Relaxed structures: amorphous Ta50Si37Mo13

A learned potential made each cell by melting and quenching, and DFT then relaxed it at 0 K.

A cell of the glass, with its volume free (13 Mo, 37 Si and 50 Ta atoms), relaxed in r2SCAN:
100
Lattice="11.714 0 0 0 11.714 0 0 0 11.714" pbc="T T T"
Mo 0.105 11.24 0.015
Ta 2.618 7.815 0.087
Mo 5.037 5.659 0.194
Si 7.409 4.951 0.731
Si 0.668 6.408 0.69
Ta 7.585 2.124 0.793
Si 7.354 9.386 0.89
Ta 9.86 6.701 0.963
Si 10.116 2.096 1.068
Ta 4.877 3.071 1.14
Ta 5.62 11.441 1.156
Ta 5.008 8.518 1.321
Ta 2.36 10.497 1.395
Ta 0.005 4.132 1.704
Ta 9.063 11.472 1.671
Si 2.415 3.149 2.076
Si 9.497 8.976 2.126
Ta 0.631 1.201 2.314
Ta 7.338 7.094 2.344
Ta 2.698 5.874 2.413
Ta 0.405 8.209 2.493
Si 11.461 10.607 2.639
Ta 3.59 0.944 2.697
Ta 9.079 4.589 2.664
Si 5.289 5.5 2.658
Si 2.895 8.47 2.883
Si 6.916 3.31 3.009
Mo 6.471 0.881 3.377
Mo 9.294 2.111 3.391
Si 4.547 10.354 3.398
Si 11.529 5.891 3.508
Ta 7.192 9.853 3.463
Ta 4.522 3.208 4.02
Mo 4.988 7.826 4.064
Si 11.51 2.758 4.244
Ta 9.584 7.384 4.244
Mo 1.924 10.592 4.197
Si 8.992 11.5 4.278
Mo 2.172 1.817 4.69
Ta 1.667 4.459 4.689
Ta 6.956 5.395 4.689
Si 4.001 5.591 4.796
Si 11.482 9.187 4.91
Ta 1.759 7.313 4.984
Ta 11.472 0.184 5.155
Si 7.253 7.975 5.157
Ta 9.949 4.674 5.341
Ta 4.619 0.495 5.468
Mo 7.186 2.595 5.484
Si 9.715 2.058 5.803
Si 7.193 0.037 5.939
Ta 3.704 9.45 5.938
Ta 9.261 9.78 6.256
Si 2.225 0.15 6.516
Ta 5.188 6.895 6.633
Ta 0.543 2.783 6.751
Ta 4.072 3.735 6.785
Ta 8.513 6.797 6.994
Ta 6.378 9.615 7.081
Si 1.831 5.266 7.177
Ta 1.11 9.619 7.179
Mo 6.694 4.621 7.288
Si 10.961 7.757 7.26
Si 2.65 7.555 7.454
Si 10.38 0.463 7.621
Ta 6.028 1.706 7.767
Ta 8.889 2.974 7.956
Ta 10.9 5.077 8.055
Si 3.41 1.803 8.494
Si 4.544 8.603 8.506
Ta 3.798 11.052 8.524
Ta 8.068 11.377 8.578
Si 8.338 8.758 8.782
Ta 1.029 0.526 8.934
Si 6.418 6.589 8.865
Si 8.454 5.292 9.049
Ta 10.847 9.854 9.044
Si 11.162 2.73 9.111
Mo 1.8 3.65 9.145
Ta 3.859 5.848 9.107
Ta 1.097 6.99 9.42
Si 7.711 1.915 9.878
Ta 10.056 7.072 9.894
Ta 6.511 4.088 10.11
Ta 6.293 9.752 10.147
Mo 1.77 9.951 10.126
Si 4.139 3.384 10.286
Ta 9.983 0.82 10.353
Ta 5.432 1.003 10.407
Si 11.664 4.922 10.622
Si 4.945 7.677 10.615
Ta 9.402 3.879 10.984
Mo 7.486 7.203 10.982
Mo 9.274 9.583 11.131
Si 3.995 10.371 11.113
Si 7.675 11.582 11.218
Ta 2.908 1.233 11.331
Ta 0.479 2.394 11.372
Si 11.674 8.608 11.415
Ta 2.38 4.712 11.571

A cell of the glass, with its volume free (13 Mo, 37 Si and 50 Ta atoms), relaxed in r2SCAN:
100
Lattice="11.6923 0 0 0 11.6923 0 0 0 11.6923" pbc="T T T"
Si 4.563 6.243 0.021
Si 5.482 1.543 0.315
Ta 8.513 8.522 0.532
Si 1.115 6.773 0.674
Ta 4.685 8.848 0.994
Si 7.766 4.031 1.139
Ta 9.915 5.857 1.095
Si 2.024 9.099 1.116
Ta 10.649 2.005 1.196
Si 8.692 0.037 1.316
Mo 0.455 11.21 1.261
Ta 1.987 2.373 1.536
Ta 5.008 3.986 1.715
Ta 6.499 6.566 1.773
Si 5.264 11.205 1.907
Si 10.17 9.885 2.095
Ta 0.623 4.853 2.209
Ta 3.158 6.543 2.178
Ta 7.077 1.672 2.365
Mo 7.4 9.782 2.577
Si 4.237 1.614 2.683
Ta 0.156 7.944 2.755
Ta 2.671 11.145 2.774
Si 9.837 3.726 2.942
Si 8.89 7.397 2.861
Si 0.621 0.989 3.301
Si 5.306 8.265 3.435
Si 3.044 3.874 3.512
Ta 9.795 0.688 3.561
Ta 7.577 4.825 3.658
Ta 2.756 8.537 4.011
Mo 0.389 3.279 4.149
Ta 0.098 10.37 4.336
Ta 4.814 5.761 4.374
Ta 10.441 5.9 4.375
Si 9.079 9.858 4.393
Ta 5.127 11.31 4.407
Ta 5.493 2.809 4.509
Si 7.497 0.718 4.633
Ta 1.767 5.808 4.743
Mo 2.696 1.483 4.761
Ta 7.399 7.625 4.832
Mo 8.844 2.87 5.176
Si 0.476 7.941 5.299
Si 2.661 10.661 5.575
Ta 11.559 1.505 6.047
Ta 4.941 8.926 5.985
Si 7.148 10.226 5.995
Si 10.946 4.17 6.301
Ta 9.861 8.428 6.318
Si 1.807 3.363 6.396
Ta 9.394 11.511 6.395
Mo 8.675 5.766 6.491
Si 3.665 4.993 6.589
Si 4.284 2.108 6.669
Si 5.853 6.454 6.723
Ta 6.226 3.944 6.771
Si 4.602 11.439 6.95
Ta 6.76 1.093 6.951
Ta 2.648 7.581 6.958
Ta 0.55 9.985 7.051
Mo 0.032 6.462 7.286
Ta 2.146 0.944 7.665
Ta 7.481 8.208 7.711
Ta 9.223 2.724 7.826
Si 10.014 5.087 8.442
Si 4.775 8.168 8.439
Ta 3.057 10.06 8.395
Mo 11.153 0.538 8.485
Mo 6.189 10.293 8.503
Si 10.133 9.87 8.559
Ta 0.374 3.443 8.711
Ta 3.342 3.368 8.705
Si 2.01 5.67 8.723
Ta 7.407 5.364 8.771
Mo 4.48 5.823 8.925
Si 6.921 2.686 8.995
Si 0.712 8.23 9.011
Mo 8.346 0.312 9.055
Ta 4.99 0.895 9.403
Ta 9.456 7.372 9.431
Si 8.149 9.591 9.917
Mo 0.95 10.536 9.992
Si 10.289 1.982 10.216
Ta 0.003 6.017 10.267
Si 4.655 9.827 10.33
Ta 6.286 7.781 10.464
Ta 2.838 7.868 10.542
Mo 9.381 4.205 10.641
Ta 1.105 1.398 10.691
Ta 5.915 4.231 10.801
Ta 10.122 11.204 11.012
Si 3.567 2.442 11.106
Ta 7.921 1.839 11.235
Ta 2.49 4.73 11.202
Si 7.904 6.092 11.25
Si 0.137 3.712 11.473
Ta 11.329 8.627 11.522
Ta 6.68 10.932 11.491
Ta 3.273 11.428 11.677

A cell of the glass, with its volume free (13 Mo, 37 Si and 50 Ta atoms), relaxed in r2SCAN:
100
Lattice="11.7224 0 0 0 11.7224 0 0 0 11.7224" pbc="T T T"
Ta 4.796 4.703 0.12
Ta 4.136 8.057 0.055
Si 11.45 6.338 0.327
Si 6.677 8.51 0.302
Ta 1.518 10.181 0.435
Ta 2.248 6.092 0.607
Si 8.436 0.059 0.719
Ta 9.61 2.253 0.692
Ta 1.299 1.171 0.939
Ta 0.354 3.802 1.037
Si 3.86 2.468 1.183
Ta 6.908 6.031 1.229
Ta 6.418 1.779 1.297
Mo 6.203 10.766 1.528
Ta 8.788 9.517 1.698
Mo 10.978 11.148 1.771
Ta 9.785 5.177 1.996
Si 3.792 9.896 2
Ta 11.297 8.129 2.138
Si 4.552 6.039 2.215
Si 7.81 3.603 2.38
Si 11.153 1.904 2.749
Ta 2.716 4.287 2.669
Ta 5.872 8.165 2.747
Si 0.69 5.946 2.788
Si 8.646 7.326 2.8
Ta 3.741 0.663 2.954
Ta 2.701 7.683 3.021
Ta 8.902 0.567 3.196
Ta 5.287 3.306 3.377
Ta 1.506 10.284 3.362
Si 6.218 0.611 3.688
Si 7.463 10.009 3.836
Mo 0.274 3.905 4.049
Si 9.493 3.955 4.235
Ta 7.213 5.623 4.173
Si 11.185 11.656 4.244
Mo 1.578 1.491 4.392
Ta 10.011 9.402 4.391
Ta 10.367 6.449 4.513
Mo 5.035 10.179 4.465
Si 0.698 8.222 4.728
Ta 4.334 5.745 4.799
Ta 7.644 2.415 4.923
Si 2.832 3.476 5.207
Si 5.868 7.833 5.245
Si 2.951 11.299 5.227
Mo 1.555 5.878 5.371
Ta 10.779 2.055 5.569
Ta 4.853 1.347 5.842
Ta 3.238 8.497 5.759
Si 5.952 3.958 5.893
Si 8.361 7.611 5.904
Ta 7.495 11.537 5.891
Ta 0.655 10.601 6.314
Si 11.193 4.675 6.351
Ta 8.576 4.934 6.521
Si 9.787 10.267 6.809
Ta 10.963 7.794 6.881
Si 2.051 1.075 6.983
Si 3.352 6.232 7.086
Si 8.904 1.787 7.184
Ta 5.992 6.232 7.276
Mo 6.307 9.221 7.268
Ta 3.727 10.657 7.534
Ta 3.971 3.627 7.592
Si 6.035 0.044 7.936
Si 1.107 6.157 7.91
Ta 1.166 3.326 7.965
Ta 6.758 2.672 8.096
Si 1.652 9.135 8.105
Mo 11.028 0.915 8.175
Ta 10.111 3.853 8.538
Ta 8.444 8.053 8.475
Mo 8.404 11.277 8.534
Ta 4.009 8.078 8.683
Mo 4.078 1.202 8.908
Si 7.981 5.407 8.974
Ta 10.972 9.668 9.044
Si 5.675 4.64 9.406
Si 10.613 6.909 9.38
Ta 1.587 0.271 9.55
Ta 3.317 5.629 9.588
Si 9.043 1.907 9.711
Ta 5.731 9.987 9.888
Ta 0.571 4.987 10.09
Mo 6.357 7.03 10.054
Si 3.143 9.986 10.137
Si 0.132 2.348 10.382
Ta 1.318 7.912 10.366
Ta 6.956 0.688 10.466
Si 5.25 2.485 10.726
Ta 2.642 3.095 10.716
Ta 10.591 0.062 10.827
Mo 8.33 9.85 10.795
Mo 7.622 3.943 10.978
Si 10.006 4.57 11.161
Ta 9.052 7.232 11.566
Si 10.822 9.268 11.597
Ta 4.023 0.14 11.685

A cell of the glass, with its volume free (13 Mo, 37 Si and 50 Ta atoms), relaxed in r2SCAN:
100
Lattice="11.7076 0 0 0 11.7076 0 0 0 11.7076" pbc="T T T"
Si 3.457 2.877 0.01
Si 3.347 9.486 0.114
Mo 8.918 3.208 0.36
Si 0.007 3.462 0.371
Mo 4.614 4.99 0.631
Si 6.268 3.005 0.704
Mo 2.781 6.936 0.716
Si 9.633 9.608 0.706
Ta 7.395 5.552 0.895
Si 9.13 0.721 0.993
Ta 0.861 8.852 0.982
Ta 1.635 1.589 1.151
Si 5.441 10.272 1.173
Ta 11.497 11.439 1.504
Ta 9.799 7.169 1.698
Ta 2.002 4.315 1.922
Mo 3.166 11.248 1.962
Mo 7.005 8.606 2.072
Si 7.809 10.919 2.235
Ta 4.276 2.066 2.348
Si 11.156 4.943 2.272
Si 5.489 6.757 2.314
Mo 10.513 2.507 2.378
Mo 3.657 8.618 2.48
Ta 7.474 1.721 2.864
Si 8.497 4.156 2.865
Ta 5.75 4.236 3.04
Si 10.719 9.28 2.986
Ta 0.711 7.063 3.121
Ta 3.438 6.043 3.511
Ta 1.229 10.477 3.59
Ta 5.835 11.084 3.829
Ta 9.81 11.613 3.806
Ta 0.913 2.252 3.92
Ta 7.681 6.421 3.897
Ta 8.337 9.276 4.379
Si 1.35 4.772 4.485
Si 10.086 7.335 4.472
Si 3.595 10.138 4.474
Si 5.555 1.88 4.567
Ta 3.077 0.848 4.72
Si 9.452 2.314 4.698
Ta 10.322 4.766 4.799
Si 2.312 8.109 4.815
Mo 5.028 8.226 5.043
Ta 3.671 3.639 5.203
Si 5.441 5.675 5.194
Ta 7.233 3.751 5.357
Ta 11.477 9.3 5.588
Ta 7.592 0.791 5.939
Ta 11.387 0.807 5.963
Ta 0.405 6.621 6.068
Si 7.079 7.492 6.215
Si 1.749 10.827 6.214
Si 9.441 10.74 6.437
Ta 3.166 6.062 6.508
Ta 0.703 3.924 6.911
Ta 4.394 10.929 6.874
Ta 4.93 2.004 7.047
Mo 9.611 3.196 7.099
Si 8.219 5.488 7.063
Ta 9.414 8.16 7.129
Ta 6.96 9.876 7.139
Ta 2.165 1.473 7.315
Ta 2.495 8.536 7.375
Si 5.059 8.026 7.575
Ta 5.67 4.955 7.692
Si 7.223 2.672 7.797
Si 3.187 3.905 8.023
Si 0.058 8.081 8.104
Si 11.517 1.817 8.337
Ta 11.449 10.705 8.354
Ta 9.136 0.898 8.535
Ta 10.295 5.839 8.476
Si 2.394 10.726 8.58
Ta 6.389 0.33 8.842
Ta 1.359 5.938 8.886
Ta 7.341 7.377 8.999
Si 8.906 9.997 8.951
Si 3.848 0.792 9.221
Mo 4.015 6.615 9.391
Ta 8.06 4.2 9.616
Ta 4.686 9.744 9.577
Ta 5.171 3.099 9.775
Mo 10.808 3.693 9.787
Mo 1.723 2.768 9.851
Ta 1.683 8.593 10.057
Si 6.041 5.52 10.329
Ta 10.313 8.215 10.254
Si 7.501 1.64 10.727
Si 2.604 4.941 10.847
Ta 11.013 1.226 10.926
Si 11.509 10.374 10.877
Mo 2.064 11.457 10.899
Si 9.494 5.777 11.046
Ta 7.355 10.309 11.015
Ta 5.422 7.845 11.546
Ta 4.95 0.705 11.583
Si 8.054 7.848 11.559
Ta 0.268 6.061 11.677

A cell of the glass, with its volume free (13 Mo, 37 Si and 50 Ta atoms), relaxed in r2SCAN:
100
Lattice="11.7114 0 0 0 11.7114 0 0 0 11.7114" pbc="T T T"
Si 7.011 6.85 0.028
Mo 6.813 4.231 0.062
Ta 9.446 6.066 0.482
Ta 4.943 1.852 0.604
Si 9.724 10.766 0.607
Si 0.425 5.796 0.673
Ta 6.948 10.377 0.672
Ta 7.824 1.392 0.77
Ta 0.554 11.505 0.762
Mo 2.396 2.433 0.869
Ta 11.306 8.504 0.916
Ta 2.805 7.03 1.007
Ta 11.509 3.205 1.076
Si 4.01 4.382 1.162
Si 8.73 8.599 1.625
Si 5.45 7.602 1.998
Si 3.17 0.339 2.142
Mo 10.181 1.133 2.167
Si 6.866 5.67 2.206
Mo 4.469 9.822 2.171
Si 6.345 3.042 2.39
Ta 8.764 3.903 2.402
Ta 1.698 4.504 2.673
Si 10.878 5.203 2.69
Si 8.351 11.312 2.737
Ta 1.841 9.622 2.754
Ta 5.807 0.403 3.029
Ta 10.719 10.06 3.146
Ta 0.95 1.189 3.257
Ta 3.938 2.827 3.37
Si 11.507 7.652 3.404
Ta 4.402 5.571 3.55
Si 2.113 6.933 3.508
Ta 8.963 6.875 3.476
Ta 7.151 9.241 3.64
Si 8.192 1.858 3.783
Ta 10.826 2.965 4.254
Mo 4.133 8.077 4.432
Ta 6.74 4.416 4.577
Si 6.381 7 4.558
Si 4.848 10.406 4.74
Ta 3.274 0.713 4.878
Si 0.976 10.854 4.891
Si 1.749 3.125 5.035
Ta 9.863 0.095 5.101
Ta 0.013 5.624 5.088
Si 9.183 4.68 5.166
Si 9.567 8.961 5.343
Si 7.134 11.217 5.296
Mo 6.248 1.795 5.418
Ta 1.145 8.238 5.486
Mo 2.661 5.502 5.619
Ta 8.249 6.893 6.273
Ta 0.396 1.189 6.353
Ta 8.82 2.253 6.415
Ta 4.24 3.286 6.366
Ta 6.289 9.001 6.476
Ta 2.928 10.259 6.65
Ta 5.224 6.187 6.769
Si 10.716 7.439 6.886
Si 3.093 7.588 6.937
Ta 11.502 9.975 7.086
Ta 7.312 4.371 7.279
Si 3.031 1.056 7.381
Ta 10.218 4.786 7.499
Ta 1.384 3.403 7.769
Mo 7.259 11.671 7.76
Si 6.03 2.164 7.895
Ta 1.032 6.25 7.973
Ta 9.922 0.123 8.122
Ta 8.777 9.261 8.061
Si 3.35 4.904 8.227
Si 10.844 2.4 8.424
Si 4.727 8.623 8.417
Ta 6.824 7.132 8.949
Si 1.638 9.264 8.872
Ta 1.108 0.21 9.016
Mo 3.86 10.857 9.12
Mo 9.825 7.006 9.178
Ta 3.599 2.38 9.431
Ta 8.343 2.375 9.369
Mo 5.507 4.29 9.386
Si 6.569 9.867 9.407
Mo 3.332 7.045 9.543
Si 8.379 4.992 9.713
Ta 5.99 0.782 10.066
Ta 11.102 4.49 10.1
Ta 10.969 9.979 10.127
Si 8.411 11.372 10.227
Si 1.044 2.463 10.389
Ta 0.568 7.364 10.403
Ta 10.48 1.215 10.836
Ta 2.277 4.779 10.77
Mo 8.519 8.711 10.883
Si 2.725 0.508 11.085
Ta 5.143 8.472 11.14
Si 4.828 5.884 11.211
Ta 2.329 9.628 11.381
Si 9.203 3.446 11.585
Si 4.592 10.939 11.667

A cell of the glass, with its volume free (13 Mo, 37 Si and 50 Ta atoms), relaxed in r2SCAN:
100
Lattice="11.7203 0 0 0 11.7203 0 0 0 11.7203" pbc="T T T"
Ta 7.744 9.381 0.039
Si 2.724 0.906 0.326
Ta 8.412 0.409 0.458
Mo 10.19 2.646 0.52
Mo 10.603 10.025 0.745
Si 3.074 7.478 0.843
Mo 6.125 4.335 0.931
Ta 5.417 11.646 0.939
Si 3.717 4.961 1.251
Si 7.933 2.806 1.397
Si 4.374 2.494 1.598
Ta 1.779 2.941 1.699
Si 10.977 6.585 1.804
Ta 1.111 11.293 1.802
Si 11.325 4.24 1.913
Ta 5.972 6.832 1.922
Si 10.476 0.481 2.001
Si 6.267 9.346 2.143
Mo 8.996 4.975 2.237
Ta 9.114 8.273 2.175
Mo 1.555 5.741 2.288
Ta 1.112 8.405 2.446
Ta 3.667 9.693 2.527
Ta 8.165 10.844 2.875
Mo 3.222 0.802 3.134
Ta 6.322 1.936 3.098
Si 6.705 4.748 3.438
Ta 9.105 1.967 3.583
Si 5.415 11.324 3.616
Ta 4.203 4.232 3.724
Si 8.111 6.76 3.841
Ta 10.963 9.828 3.788
Ta 3.738 7.346 3.893
Ta 0.096 1.161 4.133
Si 1.653 10.718 4.148
Si 2.141 2.781 4.205
Mo 11.516 3.87 4.391
Ta 10.8 6.853 4.441
Si 1.657 5.634 4.75
Si 5.757 9.016 4.828
Ta 8.834 4.451 4.923
Mo 1.609 8.449 5.128
Si 9.655 11.492 5.083
Ta 8.537 8.97 5.213
Ta 6.23 6.574 5.442
Ta 4.732 1.629 5.52
Si 7.245 2.46 5.522
Ta 3.742 10.437 5.53
Ta 7.077 11.542 5.513
Si 2.28 0.928 5.807
Si 3.868 5.716 5.948
Ta 2.576 3.608 6.515
Si 8.817 6.672 6.547
Ta 9.553 1.826 6.593
Mo 5.576 4.014 6.641
Ta 0.359 11.16 6.564
Si 0.275 2.445 6.77
Ta 11.009 5.09 6.767
Ta 10.973 8.377 6.815
Ta 1.648 6.627 7.103
Ta 4.164 7.979 7.143
Mo 6.446 9.478 7.305
Si 1.85 9.256 7.524
Si 4.884 11.466 7.512
Ta 8.203 3.991 7.573
Ta 9.098 10.917 7.605
Ta 6.687 1.447 7.866
Si 4.28 2.498 8.235
Ta 6.747 6.256 8.249
Si 1.154 4.624 8.539
Si 11.092 0.765 8.58
Ta 3.756 5.083 8.597
Ta 8.797 8.414 8.724
Ta 1.781 2.181 8.967
Si 9.316 5.763 9.14
Si 11.57 6.986 9.127
Si 4.416 9.724 9.12
Ta 10.732 3.416 9.192
Si 1.67 11.363 9.191
Mo 11.614 9.579 9.368
Ta 8.768 1.557 9.613
Ta 6.231 3.783 9.631
Si 6.351 8.276 9.642
Ta 2.647 7.85 9.669
Mo 6.893 10.828 9.687
Ta 4.17 0.381 9.959
Si 9.463 10.71 10.202
Si 6.421 1.459 10.77
Ta 4.849 6.19 10.837
Ta 3.831 3.103 10.919
Si 8.481 3.977 11.039
Ta 2.013 5.295 10.996
Ta 11.523 0.574 11.105
Si 0.678 3.118 11.145
Si 9.856 7.998 11.082
Ta 7.713 6.498 11.185
Mo 10.636 5.435 11.283
Ta 2.304 10.028 11.418
Ta 0.581 7.681 11.561
Ta 4.959 9.027 11.623
